Relaxed structures from a DFT study of the Σ41 (540)[001] symmetric tilt grain boundary in fcc Ag

They can include metastable forms and reference structures, such as a clean host or a free molecule. Learned potentials proposed many of the starting structures, and made any amorphous part.

One form of the boundary (Ag80), relaxed in r2SCAN:
80
Lattice="4.1051 0 0 2.0525 13.1426 0 0 0 25.9009" pbc="T T T"
Ag 2.053 11.728 0.275
Ag 4.105 1.415 1.016
Ag 4.105 4.296 1.329
Ag 4.105 7.219 1.368
Ag 4.105 10.135 1.488
Ag 4.105 13.009 2.115
Ag 2.053 2.686 2.69
Ag 2.053 5.589 2.795
Ag 2.053 8.507 2.83
Ag 2.053 11.428 3.097
Ag 4.105 1.107 3.958
Ag 4.105 3.974 4.22
Ag 4.105 6.89 4.243
Ag 4.105 9.816 4.308
Ag 4.105 12.758 5.109
Ag 2.053 2.373 5.655
Ag 2.053 5.301 5.682
Ag 2.053 8.219 5.69
Ag 2.053 11.108 5.8
Ag 4.105 0.688 7.121
Ag 4.105 3.756 7.121
Ag 4.105 6.716 7.121
Ag 4.105 9.648 7.121
Ag 2.053 11.108 8.442
Ag 2.053 2.373 8.587
Ag 2.053 5.301 8.559
Ag 2.053 8.219 8.551
Ag 4.105 12.758 9.132
Ag 4.105 9.816 9.934
Ag 4.105 3.974 10.022
Ag 4.105 6.89 9.999
Ag 4.105 1.107 10.284
Ag 2.053 11.428 11.144
Ag 2.053 5.589 11.447
Ag 2.053 8.507 11.412
Ag 2.053 2.686 11.552
Ag 4.105 13.009 12.127
Ag 4.105 10.135 12.753
Ag 4.105 4.296 12.913
Ag 4.105 7.219 12.873
Ag 4.105 1.415 13.225
Ag 2.053 11.728 13.967
Ag 2.053 5.924 14.319
Ag 2.053 8.846 14.279
Ag 2.053 3.007 14.439
Ag 2.053 0.133 15.065
Ag 4.105 10.457 15.64
Ag 4.105 7.553 15.745
Ag 4.105 4.635 15.78
Ag 4.105 1.714 16.048
Ag 2.053 12.035 16.908
Ag 2.053 6.253 17.193
Ag 2.053 9.168 17.17
Ag 2.053 3.327 17.258
Ag 2.053 0.384 18.06
Ag 4.105 4.924 18.641
Ag 4.105 7.841 18.633
Ag 4.105 10.77 18.606
Ag 4.105 2.035 18.751
Ag 2.053 3.494 20.071
Ag 2.053 6.427 20.071
Ag 2.053 9.386 20.071
Ag 2.053 12.455 20.071
Ag 4.105 2.035 21.392
Ag 4.105 4.924 21.502
Ag 4.105 7.841 21.51
Ag 4.105 10.77 21.537
Ag 2.053 0.384 22.083
Ag 2.053 3.327 22.884
Ag 2.053 6.253 22.949
Ag 2.053 9.168 22.972
Ag 2.053 12.035 23.235
Ag 4.105 1.714 24.095
Ag 4.105 4.635 24.362
Ag 4.105 7.553 24.397
Ag 4.105 10.457 24.502
Ag 2.053 0.133 25.077
Ag 2.053 3.007 25.704
Ag 2.053 5.924 25.824
Ag 2.053 8.846 25.864

One form of the boundary (Ag162), relaxed in r2SCAN:
162
Lattice="8.2101 0 0 2.0525 13.1426 0 0 0 26.343" pbc="T T T"
Ag 3.109 4.812 0.196
Ag 7.153 4.812 0.196
Ag 3.114 7.718 1.013
Ag 7.149 7.718 1.012
Ag 1.021 0.3 1.407
Ag 5.137 0.307 1.4
Ag 3.054 10.552 1.355
Ag 7.209 10.553 1.354
Ag 1.026 3.179 1.455
Ag 5.132 3.229 1.485
Ag 1.026 6.067 1.706
Ag 5.132 6.153 2.098
Ag 5.132 9.02 2.706
Ag 9.237 8.798 2.827
Ag 7.177 1.642 2.874
Ag 3.087 1.65 2.875
Ag 9.236 11.83 2.865
Ag 5.134 11.882 2.856
Ag 3.055 4.577 2.965
Ag 7.208 4.574 2.965
Ag 1.019 0.134 4.315
Ag 5.14 0.134 4.315
Ag 1.026 3.065 4.315
Ag 5.133 3.114 4.315
Ag 1.025 6.19 4.315
Ag 3.55 7.29 4.315
Ag 6.708 7.285 4.315
Ag 3.064 10.289 4.315
Ag 7.201 10.284 4.315
Ag 3.055 4.577 5.665
Ag 7.208 4.574 5.665
Ag 7.177 1.642 5.756
Ag 3.087 1.65 5.755
Ag 9.237 8.798 5.803
Ag 9.236 11.83 5.765
Ag 5.134 11.882 5.774
Ag 5.132 9.02 5.924
Ag 5.132 6.153 6.532
Ag 1.026 6.067 6.924
Ag 5.132 3.229 7.145
Ag 1.021 0.3 7.223
Ag 5.137 0.307 7.229
Ag 1.026 3.179 7.175
Ag 3.054 10.552 7.275
Ag 7.209 10.553 7.276
Ag 3.114 7.718 7.616
Ag 7.149 7.718 7.618
Ag 3.109 4.812 8.434
Ag 7.153 4.812 8.434
Ag 3.088 1.906 8.662
Ag 7.175 1.907 8.662
Ag 5.132 12.164 8.713
Ag 9.236 12.154 8.715
Ag 9.236 9.245 8.849
Ag 5.131 9.302 8.875
Ag 5.131 6.434 9.452
Ag 1.026 6.413 9.56
Ag 1.027 3.534 10.026
Ag 5.131 3.516 10.023
Ag 1.024 0.639 10.151
Ag 5.134 0.632 10.162
Ag 3.07 10.888 10.222
Ag 7.193 10.886 10.222
Ag 3.1 8.019 10.542
Ag 7.162 8.018 10.544
Ag 3.1 5.124 11.258
Ag 7.162 5.123 11.259
Ag 3.07 2.256 11.579
Ag 7.192 2.254 11.58
Ag 5.128 12.511 11.639
Ag 9.239 12.503 11.65
Ag 5.131 9.626 11.778
Ag 9.236 9.609 11.776
Ag 9.236 6.729 12.241
Ag 5.131 6.708 12.35
Ag 5.131 3.841 12.926
Ag 1.026 3.898 12.952
Ag 1.026 0.989 13.087
Ag 5.131 0.978 13.088
Ag 3.087 11.236 13.139
Ag 7.175 11.236 13.14
Ag 3.109 8.331 13.367
Ag 7.153 8.33 13.368
Ag 3.114 5.424 14.183
Ag 7.149 5.424 14.185
Ag 3.053 2.59 14.525
Ag 7.208 2.591 14.526
Ag 9.236 9.964 14.627
Ag 5.126 12.835 14.572
Ag 9.241 12.842 14.578
Ag 5.131 9.914 14.656
Ag 9.236 7.075 14.878
Ag 5.131 6.99 15.27
Ag 5.131 4.122 15.877
Ag 1.027 1.312 16.037
Ag 5.129 1.261 16.027
Ag 1.025 4.345 15.998
Ag 3.086 11.501 16.046
Ag 7.175 11.492 16.046
Ag 3.054 8.568 16.136
Ag 7.208 8.566 16.137
Ag 3.062 2.858 17.486
Ag 7.199 2.853 17.486
Ag 3.555 5.858 17.486
Ag 6.713 5.852 17.486
Ag 9.237 6.953 17.486
Ag 5.129 10.028 17.486
Ag 9.237 10.078 17.486
Ag 5.123 13.009 17.486
Ag 9.243 13.009 17.486
Ag 3.054 8.568 18.837
Ag 7.208 8.566 18.836
Ag 1.027 1.312 18.936
Ag 5.129 1.261 18.946
Ag 3.086 11.501 18.927
Ag 7.175 11.492 18.927
Ag 1.025 4.345 18.975
Ag 5.131 4.122 19.096
Ag 5.131 6.99 19.703
Ag 9.236 7.075 20.095
Ag 5.131 9.914 20.317
Ag 9.236 9.964 20.346
Ag 3.053 2.59 20.447
Ag 7.208 2.591 20.447
Ag 5.126 12.835 20.401
Ag 9.241 12.842 20.395
Ag 3.114 5.424 20.79
Ag 7.149 5.424 20.788
Ag 3.109 8.331 21.606
Ag 7.153 8.33 21.605
Ag 3.087 11.236 21.834
Ag 7.175 11.236 21.833
Ag 1.026 0.989 21.886
Ag 5.131 0.978 21.884
Ag 5.131 3.841 22.047
Ag 1.026 3.898 22.02
Ag 5.131 6.708 22.623
Ag 9.236 6.729 22.732
Ag 5.131 9.626 23.195
Ag 9.236 9.609 23.197
Ag 5.128 12.511 23.334
Ag 9.239 12.503 23.323
Ag 3.07 2.256 23.394
Ag 7.192 2.254 23.393
Ag 3.1 5.124 23.715
Ag 7.162 5.123 23.714
Ag 3.1 8.019 24.431
Ag 7.162 8.018 24.429
Ag 1.024 0.639 24.822
Ag 5.134 0.632 24.81
Ag 3.07 10.888 24.751
Ag 7.193 10.886 24.75
Ag 1.027 3.534 24.947
Ag 5.131 3.516 24.949
Ag 1.026 6.413 25.413
Ag 5.131 6.434 25.521
Ag 9.236 9.245 26.124
Ag 5.131 9.302 26.098
Ag 3.088 1.906 26.311
Ag 7.175 1.907 26.31
Ag 5.132 12.164 26.26
Ag 9.236 12.154 26.258

One form of the boundary (Ag160), relaxed in r2SCAN:
160
Lattice="8.2101 0 0 2.0525 13.1426 0 0 0 25.9359" pbc="T T T"
Ag 3.087 5.004 0.185
Ag 7.176 5.004 0.185
Ag 3.073 7.838 0.989
Ag 7.191 7.838 0.989
Ag 1.025 0.484 1.307
Ag 5.134 0.48 1.308
Ag 3.075 10.709 1.272
Ag 7.189 10.709 1.272
Ag 1.026 3.402 1.397
Ag 5.132 3.398 1.402
Ag 5.132 6.29 2.033
Ag 1.026 6.308 2.108
Ag 5.132 9.122 2.634
Ag 9.237 9.062 2.704
Ag 5.131 12.026 2.739
Ag 9.238 12.004 2.746
Ag 3.077 1.795 2.765
Ag 7.187 1.79 2.766
Ag 7.181 4.699 2.95
Ag 3.082 4.701 2.951
Ag 3.309 7.433 4.055
Ag 6.952 7.431 4.056
Ag 1.026 0.238 4.187
Ag 5.134 0.231 4.187
Ag 1.027 3.179 4.221
Ag 5.133 3.163 4.218
Ag 3.087 10.431 4.168
Ag 7.177 10.428 4.169
Ag 1.027 6.234 5.056
Ag 3.08 1.658 5.626
Ag 7.185 1.658 5.629
Ag 3.079 4.556 5.628
Ag 7.185 4.556 5.627
Ag 9.237 8.984 5.594
Ag 5.133 11.883 5.629
Ag 9.238 11.883 5.626
Ag 5.132 8.984 5.66
Ag 5.132 6.234 6.199
Ag 1.028 3.163 7.037
Ag 5.132 3.179 7.034
Ag 1.029 0.231 7.068
Ag 5.131 0.238 7.068
Ag 3.072 10.428 7.086
Ag 7.192 10.431 7.086
Ag 2.847 7.431 7.199
Ag 7.415 7.433 7.2
Ag 3.076 4.699 8.305
Ag 7.187 4.701 8.304
Ag 3.082 1.79 8.488
Ag 7.182 1.795 8.49
Ag 5.133 12.004 8.509
Ag 9.236 12.026 8.516
Ag 5.132 9.062 8.551
Ag 9.237 9.122 8.621
Ag 5.131 6.308 9.147
Ag 1.027 6.29 9.222
Ag 1.029 0.48 9.947
Ag 5.13 0.484 9.948
Ag 1.027 3.398 9.853
Ag 5.131 3.402 9.857
Ag 3.084 10.709 9.983
Ag 7.18 10.709 9.983
Ag 3.085 7.838 10.266
Ag 7.178 7.838 10.265
Ag 3.071 5.004 11.07
Ag 7.192 5.004 11.07
Ag 3.077 2.103 11.359
Ag 7.186 2.102 11.357
Ag 5.133 12.33 11.398
Ag 9.235 12.327 11.398
Ag 5.132 9.421 11.502
Ag 9.236 9.416 11.522
Ag 1.026 6.572 12.145
Ag 5.131 6.571 12.078
Ag 1.026 3.722 12.721
Ag 5.131 3.726 12.701
Ag 1.025 0.812 12.825
Ag 5.132 0.815 12.825
Ag 3.081 11.039 12.864
Ag 7.182 11.04 12.865
Ag 3.087 8.139 13.153
Ag 7.176 8.139 13.153
Ag 3.072 5.305 13.957
Ag 7.19 5.304 13.957
Ag 3.073 2.433 14.24
Ag 7.188 2.433 14.24
Ag 5.129 12.663 14.276
Ag 9.238 12.659 14.275
Ag 5.131 9.744 14.37
Ag 9.237 9.74 14.365
Ag 5.131 6.852 15.001
Ag 9.236 6.835 15.076
Ag 5.131 4.02 15.602
Ag 1.025 1.139 15.714
Ag 5.131 1.116 15.707
Ag 1.026 4.08 15.672
Ag 7.185 11.347 15.733
Ag 3.076 11.353 15.734
Ag 3.081 8.444 15.918
Ag 7.181 8.442 15.919
Ag 3.31 5.712 17.024
Ag 6.953 5.71 17.023
Ag 3.086 2.714 17.137
Ag 7.175 2.712 17.136
Ag 5.13 9.98 17.186
Ag 9.236 9.963 17.189
Ag 5.129 12.912 17.155
Ag 9.236 12.904 17.154
Ag 9.236 6.908 18.024
Ag 1.025 1.259 18.594
Ag 5.13 1.259 18.597
Ag 1.026 4.158 18.562
Ag 5.131 4.158 18.628
Ag 3.078 8.587 18.595
Ag 7.183 8.587 18.596
Ag 3.078 11.485 18.597
Ag 7.183 11.485 18.594
Ag 5.131 6.908 19.167
Ag 5.131 9.963 20.002
Ag 9.235 9.98 20.005
Ag 5.131 12.904 20.036
Ag 9.234 12.912 20.036
Ag 3.07 2.712 20.054
Ag 7.191 2.714 20.054
Ag 2.848 5.71 20.168
Ag 7.415 5.712 20.167
Ag 3.075 8.442 21.272
Ag 7.186 8.444 21.273
Ag 1.026 1.116 21.484
Ag 5.13 1.139 21.477
Ag 5.131 4.08 21.519
Ag 3.08 11.347 21.458
Ag 7.181 11.353 21.456
Ag 1.026 4.02 21.589
Ag 5.131 6.835 22.114
Ag 9.236 6.852 22.19
Ag 5.132 9.74 22.825
Ag 9.236 9.744 22.821
Ag 5.133 12.659 22.916
Ag 9.234 12.663 22.915
Ag 3.083 2.433 22.951
Ag 7.178 2.433 22.951
Ag 3.085 5.304 23.233
Ag 7.177 5.305 23.234
Ag 3.071 8.139 24.038
Ag 7.192 8.139 24.038
Ag 3.077 11.04 24.325
Ag 7.186 11.039 24.327
Ag 1.027 0.815 24.366
Ag 5.13 0.812 24.366
Ag 1.026 3.726 24.49
Ag 5.131 3.722 24.47
Ag 5.131 6.572 25.046
Ag 1.026 6.571 25.113
Ag 5.131 9.416 25.669
Ag 9.237 9.421 25.689
Ag 3.081 2.102 25.833
Ag 7.182 2.103 25.832
Ag 5.13 12.327 25.793
Ag 9.238 12.33 25.793

One form of the boundary (Ag80), relaxed in r2SCAN:
80
Lattice="4.1051 0 0 2.0525 13.1426 0 0 0 25.9004" pbc="T T T"
Ag 5.131 10.867 0.046
Ag 3.079 0.647 0.086
Ag 3.079 3.564 0.206
Ag 3.079 6.438 0.832
Ag 3.079 9.256 1.408
Ag 1.026 1.935 1.548
Ag 3.079 12.16 1.513
Ag 1.026 4.857 1.815
Ag 5.131 7.678 2.675
Ag 5.131 10.545 2.938
Ag 3.079 0.318 2.96
Ag 3.079 3.244 3.025
Ag 3.079 6.186 3.827
Ag 1.026 1.647 4.408
Ag 3.079 8.943 4.373
Ag 3.079 11.872 4.4
Ag 1.026 4.536 4.518
Ag 3.079 0.143 5.838
Ag 3.079 3.076 5.838
Ag 5.131 7.258 5.838
Ag 5.131 10.326 5.838
Ag 1.026 4.536 7.159
Ag 1.026 1.647 7.269
Ag 3.079 8.943 7.304
Ag 3.079 11.872 7.277
Ag 3.079 6.186 7.85
Ag 3.079 0.318 8.716
Ag 3.079 3.244 8.651
Ag 5.131 10.545 8.739
Ag 5.131 7.678 9.002
Ag 1.026 4.857 9.862
Ag 1.026 1.935 10.129
Ag 3.079 12.16 10.164
Ag 3.079 9.256 10.269
Ag 3.079 6.438 10.845
Ag 3.079 3.564 11.471
Ag 3.079 0.647 11.591
Ag 5.131 10.867 11.631
Ag 5.131 7.986 11.943
Ag 1.026 5.157 12.684
Ag 1.026 2.275 12.996
Ag 3.079 12.495 13.036
Ag 3.079 9.579 13.156
Ag 3.079 6.705 13.782
Ag 3.079 3.886 14.358
Ag 3.079 0.983 14.463
Ag 5.131 11.207 14.498
Ag 5.131 8.286 14.765
Ag 1.026 5.465 15.625
Ag 1.026 2.598 15.888
Ag 3.079 12.825 15.911
Ag 3.079 9.899 15.976
Ag 3.079 6.957 16.777
Ag 3.079 1.271 17.35
Ag 3.079 4.2 17.323
Ag 5.131 11.496 17.358
Ag 5.131 8.607 17.468
Ag 1.026 2.816 18.789
Ag 1.026 5.885 18.789
Ag 3.079 10.067 18.789
Ag 3.079 12.999 18.789
Ag 5.131 8.607 20.109
Ag 3.079 1.271 20.227
Ag 5.131 11.496 20.219
Ag 3.079 4.2 20.254
Ag 3.079 6.957 20.8
Ag 3.079 9.899 21.602
Ag 1.026 2.598 21.689
Ag 3.079 12.825 21.667
Ag 1.026 5.465 21.952
Ag 5.131 8.286 22.812
Ag 3.079 0.983 23.114
Ag 5.131 11.207 23.079
Ag 3.079 3.886 23.219
Ag 3.079 6.705 23.795
Ag 3.079 9.579 24.421
Ag 3.079 12.495 24.541
Ag 1.026 2.275 24.581
Ag 1.026 5.157 24.893
Ag 5.131 7.986 25.634

One form of the boundary (Ag82), relaxed in r2SCAN:
82
Lattice="4.1051 0 0 2.0525 13.1426 0 0 0 26.6753" pbc="T T T"
Ag 2.053 8.639 0.051
Ag 2.053 11.525 0.324
Ag 4.105 1.319 1.023
Ag 4.105 4.156 1.408
Ag 4.105 7.027 1.486
Ag 4.105 9.908 1.592
Ag 4.105 12.842 1.967
Ag 2.053 2.557 2.767
Ag 2.053 5.419 2.946
Ag 2.053 8.301 2.987
Ag 2.053 11.206 3.118
Ag 4.105 1.053 3.981
Ag 4.105 3.828 4.43
Ag 4.105 6.724 4.446
Ag 4.105 9.613 4.475
Ag 4.105 12.506 4.612
Ag 2.053 2.139 5.917
Ag 2.053 5.192 5.917
Ag 2.053 8.118 5.917
Ag 2.053 11.033 5.917
Ag 4.105 12.506 7.222
Ag 4.105 3.828 7.405
Ag 4.105 6.724 7.388
Ag 4.105 9.613 7.359
Ag 4.105 1.053 7.853
Ag 2.053 11.206 8.717
Ag 2.053 8.301 8.847
Ag 2.053 5.419 8.888
Ag 2.053 2.557 9.067
Ag 4.105 12.842 9.867
Ag 4.105 9.908 10.242
Ag 4.105 7.027 10.349
Ag 4.105 4.156 10.427
Ag 4.105 1.319 10.811
Ag 2.053 11.525 11.51
Ag 2.053 8.639 11.784
Ag 2.053 5.764 11.86
Ag 2.053 2.894 12.033
Ag 2.053 0 12.586
Ag 4.105 10.249 13.139
Ag 4.105 7.379 13.312
Ag 4.105 4.504 13.388
Ag 4.105 1.617 13.662
Ag 2.053 11.823 14.361
Ag 2.053 8.987 14.745
Ag 2.053 6.116 14.823
Ag 2.053 3.235 14.93
Ag 2.053 0.301 15.305
Ag 4.105 10.586 16.105
Ag 4.105 4.842 16.325
Ag 4.105 7.724 16.284
Ag 4.105 1.936 16.456
Ag 2.053 12.089 17.319
Ag 2.053 3.53 17.813
Ag 2.053 6.419 17.784
Ag 2.053 9.314 17.767
Ag 2.053 0.636 17.95
Ag 4.105 2.11 19.255
Ag 4.105 5.024 19.255
Ag 4.105 7.951 19.255
Ag 4.105 11.003 19.255
Ag 2.053 0.636 20.56
Ag 2.053 3.53 20.697
Ag 2.053 6.419 20.726
Ag 2.053 9.314 20.742
Ag 2.053 12.089 21.191
Ag 4.105 1.936 22.054
Ag 4.105 4.842 22.185
Ag 4.105 7.724 22.226
Ag 4.105 10.586 22.405
Ag 2.053 0.301 23.205
Ag 2.053 3.235 23.58
Ag 2.053 6.116 23.686
Ag 2.053 8.987 23.764
Ag 2.053 11.823 24.149
Ag 4.105 1.617 24.848
Ag 4.105 4.504 25.121
Ag 4.105 7.379 25.198
Ag 4.105 10.249 25.37
Ag 2.053 0 25.924
Ag 2.053 2.894 26.477
Ag 2.053 5.764 26.649

One form of the boundary (Ag158), relaxed in r2SCAN:
158
Lattice="8.2101 0 0 -2.0525 13.1426 0 0 0 25.704" pbc="T T T"
Ag 0.001 11.858 0.1
Ag 4.107 11.922 0.1
Ag 2.053 1.534 0.759
Ag 6.157 1.574 0.886
Ag 6.16 4.448 1.158
Ag 2.05 4.461 1.165
Ag 2.05 7.392 1.218
Ag 6.162 7.383 1.212
Ag 2.079 10.306 1.353
Ag 6.133 10.305 1.353
Ag 0 0 1.921
Ag 4.105 0 1.921
Ag 0.024 2.837 2.489
Ag 4.078 2.836 2.489
Ag -0.004 5.759 2.63
Ag 4.108 5.75 2.623
Ag -0.003 8.694 2.684
Ag 4.108 8.682 2.677
Ag 0 11.568 2.956
Ag 4.105 11.609 3.083
Ag 2.051 1.22 3.742
Ag 6.156 1.285 3.741
Ag 2.05 4.135 4.03
Ag 6.156 4.133 4.024
Ag 2.061 7.061 4.067
Ag 6.147 7.06 4.07
Ag 2.087 9.996 4.201
Ag 6.122 9.997 4.202
Ag 2.085 12.865 4.921
Ag 6.122 12.866 4.924
Ag 0.032 2.528 5.406
Ag 4.067 2.527 5.405
Ag 0 5.448 5.493
Ag 4.1 5.45 5.489
Ag -0.002 8.36 5.509
Ag 4.103 8.406 5.533
Ag -0.002 11.254 5.682
Ag 4.103 11.328 6.058
Ag 6.154 1.004 6.701
Ag 2.048 0.79 6.838
Ag 2.05 3.827 6.921
Ag 6.153 3.871 6.909
Ag 2.058 6.816 6.927
Ag 6.146 6.822 6.928
Ag 2.026 9.77 6.989
Ag 6.18 9.773 6.989
Ag 0.005 2.267 8.347
Ag 4.092 2.261 8.347
Ag 0.002 5.29 8.347
Ag 4.096 5.288 8.347
Ag -0.002 8.253 8.347
Ag 4.101 8.306 8.347
Ag -0.002 11.362 8.347
Ag 2.554 12.423 8.347
Ag 5.655 12.427 8.347
Ag 2.026 9.77 9.705
Ag 6.18 9.773 9.705
Ag 2.05 3.827 9.772
Ag 6.153 3.871 9.785
Ag 2.058 6.816 9.767
Ag 6.146 6.822 9.766
Ag 2.048 0.79 9.856
Ag 6.154 1.004 9.993
Ag 4.103 11.328 10.636
Ag -0.002 11.254 11.012
Ag 0 5.448 11.201
Ag 4.1 5.45 11.205
Ag -0.002 8.36 11.185
Ag 4.103 8.406 11.161
Ag 0.032 2.528 11.288
Ag 4.067 2.527 11.289
Ag 2.085 12.865 11.773
Ag 6.122 12.866 11.77
Ag 2.087 9.996 12.493
Ag 6.122 9.997 12.492
Ag 2.061 7.061 12.627
Ag 6.147 7.06 12.624
Ag 2.05 4.135 12.664
Ag 6.156 4.133 12.67
Ag 2.051 1.22 12.952
Ag 6.156 1.285 12.952
Ag 4.105 11.609 13.611
Ag 0 11.568 13.738
Ag -0.003 8.694 14.01
Ag 4.108 8.682 14.017
Ag -0.004 5.759 14.064
Ag 4.108 5.75 14.07
Ag 0.024 2.837 14.205
Ag 4.078 2.836 14.205
Ag 0 0 14.773
Ag 4.105 0 14.773
Ag 2.079 10.306 15.341
Ag 6.133 10.305 15.341
Ag 6.16 4.448 15.536
Ag 2.05 4.461 15.529
Ag 2.05 7.392 15.475
Ag 6.162 7.383 15.482
Ag 6.157 1.574 15.808
Ag 2.053 1.534 15.935
Ag 0.001 11.858 16.594
Ag 4.107 11.922 16.594
Ag 0.011 6.082 16.922
Ag 4.097 6.081 16.919
Ag 0.002 9.009 16.876
Ag 4.108 9.008 16.882
Ag 0.035 3.146 17.054
Ag 4.071 3.147 17.053
Ag 0.036 0.277 17.776
Ag 4.072 0.278 17.773
Ag 2.058 7.692 18.341
Ag 6.158 7.694 18.345
Ag 2.091 10.616 18.257
Ag 6.125 10.614 18.258
Ag 2.055 4.736 18.385
Ag 6.159 4.783 18.361
Ag 6.159 1.888 18.534
Ag 2.055 1.814 18.91
Ag 0.003 12.138 19.553
Ag 4.109 12.352 19.69
Ag -0.022 3.37 19.841
Ag 4.132 3.373 19.841
Ag 0.012 6.321 19.78
Ag 4.099 6.327 19.779
Ag 0.005 9.272 19.761
Ag 4.108 9.316 19.774
Ag 0.502 0.716 21.199
Ag 3.604 0.72 21.199
Ag 6.159 1.781 21.199
Ag 2.056 4.836 21.199
Ag 6.16 4.889 21.199
Ag 2.062 7.855 21.199
Ag 6.155 7.852 21.199
Ag 2.065 10.881 21.199
Ag 6.152 10.876 21.199
Ag -0.022 3.37 22.557
Ag 4.132 3.373 22.557
Ag 0.012 6.321 22.618
Ag 4.099 6.327 22.619
Ag 0.005 9.272 22.637
Ag 4.108 9.316 22.624
Ag 4.109 12.352 22.708
Ag 0.003 12.138 22.845
Ag 2.055 1.814 23.488
Ag 6.159 1.888 23.864
Ag 2.055 4.736 24.013
Ag 6.159 4.783 24.037
Ag 2.058 7.692 24.057
Ag 6.158 7.694 24.053
Ag 2.091 10.616 24.141
Ag 6.125 10.614 24.14
Ag 0.036 0.277 24.622
Ag 4.072 0.278 24.625
Ag 0.035 3.146 25.344
Ag 4.071 3.147 25.345
Ag 0.011 6.082 25.476
Ag 4.097 6.081 25.479
Ag 0.002 9.009 25.522
Ag 4.108 9.008 25.516

The cleaved cell (Ag158), relaxed in r2SCAN:
158
Lattice="8.2101 0 0 -2.0525 13.1426 0 0 0 38.704" pbc="T T F"
Ag 0.001 10.9 6.877
Ag 4.104 8.008 7.118
Ag 0.003 8.065 7.111
Ag 0.001 5.173 7.316
Ag 4.112 5.152 7.319
Ag 4.113 2.247 7.594
Ag -0.002 2.254 7.593
Ag 2.061 12.509 7.961
Ag 6.156 12.511 7.965
Ag 2.101 9.646 8.268
Ag 6.115 9.647 8.269
Ag 2.049 6.745 8.523
Ag 6.167 6.747 8.523
Ag 2.054 3.843 8.736
Ag 6.163 3.842 8.743
Ag 2.056 0.956 9.085
Ag 6.16 0.951 9.085
Ag 4.106 11.237 9.523
Ag 0 11.24 9.617
Ag 0 8.365 9.927
Ag 4.105 8.375 9.904
Ag 0.002 5.469 10.123
Ag 4.109 5.465 10.125
Ag 0.008 2.555 10.388
Ag 4.101 2.555 10.389
Ag 2.066 12.824 10.827
Ag 6.146 12.825 10.829
Ag 2.063 9.966 11.212
Ag 6.147 9.965 11.212
Ag 2.058 7.077 11.447
Ag 6.152 7.076 11.446
Ag 2.053 4.171 11.639
Ag 6.16 4.165 11.648
Ag 2.054 1.259 12.023
Ag 6.159 1.274 11.999
Ag -0.001 11.55 12.501
Ag 4.106 11.565 12.515
Ag -0.002 8.697 12.817
Ag 4.106 8.697 12.81
Ag -0.002 5.796 12.989
Ag 4.11 5.792 12.991
Ag 0.018 2.872 13.232
Ag 4.091 2.873 13.229
Ag -2.04 13.133 13.753
Ag 2.041 13.13 13.753
Ag 2.061 10.295 14.165
Ag 6.149 10.295 14.165
Ag 2.052 7.417 14.344
Ag 6.157 7.412 14.352
Ag 2.051 4.505 14.497
Ag 6.162 4.491 14.506
Ag 6.156 1.581 14.811
Ag 2.053 1.56 14.943
Ag -0.002 11.86 15.469
Ag 4.103 11.911 15.509
Ag 4.105 9.031 15.742
Ag -0.001 9.023 15.751
Ag 0.006 6.125 15.859
Ag 4.093 6.126 15.855
Ag 0.033 3.185 16.041
Ag 4.07 3.187 16.041
Ag 0.03 0.288 16.739
Ag 4.07 0.289 16.739
Ag 2.078 10.623 17.153
Ag 6.131 10.622 17.15
Ag 6.153 4.828 17.324
Ag 2.057 7.728 17.256
Ag 6.151 7.729 17.26
Ag 2.051 4.785 17.35
Ag 6.155 1.92 17.515
Ag 2.048 1.84 17.894
Ag -0.002 12.153 18.481
Ag 4.105 12.359 18.631
Ag 0.007 6.369 18.736
Ag 4.093 6.379 18.733
Ag -0.001 9.299 18.695
Ag 4.104 9.354 18.701
Ag -0.027 3.415 18.808
Ag 4.123 3.416 18.809
Ag 2.057 7.899 20.148
Ag 6.15 7.896 20.148
Ag 6.156 10.893 20.149
Ag 0.494 0.719 20.163
Ag 3.606 0.719 20.159
Ag 6.154 1.804 20.164
Ag 2.053 4.891 20.159
Ag 6.152 4.936 20.157
Ag 2.051 10.902 20.151
Ag -0.025 3.412 21.51
Ag 4.125 3.416 21.513
Ag 0.007 6.365 21.586
Ag 4.095 6.377 21.584
Ag 0 9.294 21.618
Ag 4.103 9.353 21.599
Ag 4.106 12.36 21.673
Ag 0.001 12.149 21.831
Ag 2.051 1.834 22.423
Ag 6.155 1.916 22.813
Ag 2.051 4.78 22.971
Ag 6.154 4.826 22.993
Ag 2.056 7.727 23.044
Ag 6.15 7.73 23.041
Ag 6.128 10.623 23.15
Ag 2.081 10.625 23.15
Ag 0.031 0.288 23.584
Ag 4.07 0.289 23.59
Ag 0.033 3.182 24.284
Ag 4.073 3.186 24.285
Ag 0.009 6.121 24.464
Ag 4.095 6.124 24.464
Ag -0.002 9.02 24.554
Ag 4.104 9.03 24.557
Ag -0.001 11.859 24.83
Ag 4.104 11.912 24.799
Ag 2.055 1.557 25.374
Ag 6.159 1.578 25.515
Ag 2.053 4.499 25.82
Ag 6.16 4.49 25.808
Ag 6.157 7.411 25.944
Ag 2.053 7.417 25.95
Ag 2.06 10.298 26.133
Ag 6.148 10.296 26.131
Ag -2.039 13.13 26.579
Ag 2.041 13.132 26.584
Ag 0.014 2.865 27.109
Ag 4.094 2.866 27.11
Ag -0.003 5.783 27.344
Ag 4.108 5.782 27.343
Ag -0.003 8.689 27.488
Ag 4.105 8.688 27.492
Ag 0 11.556 27.793
Ag 4.105 11.571 27.785
Ag 2.054 1.256 28.278
Ag 6.159 1.258 28.317
Ag 2.055 4.168 28.662
Ag 6.159 4.163 28.65
Ag 2.053 7.084 28.831
Ag 6.159 7.085 28.832
Ag 2.053 9.979 29.046
Ag 6.154 9.98 29.047
Ag 2.052 12.816 29.567
Ag 6.161 12.817 29.562
Ag 0.005 2.554 30.004
Ag 4.105 2.552 30.008
Ag 0.002 5.452 30.253
Ag 4.108 5.451 30.255
Ag 0.003 8.355 30.426
Ag 4.107 8.355 30.43
Ag 0.001 11.244 30.713
Ag 4.108 11.247 30.713
Ag 2.054 0.955 31.091
Ag 6.162 0.956 31.107
Ag 6.161 3.873 31.448
Ag 2.056 3.875 31.457
Ag 2.055 6.777 31.649
Ag 6.159 6.775 31.65
Ag 2.052 9.648 31.826
Ag 6.157 9.643 31.827
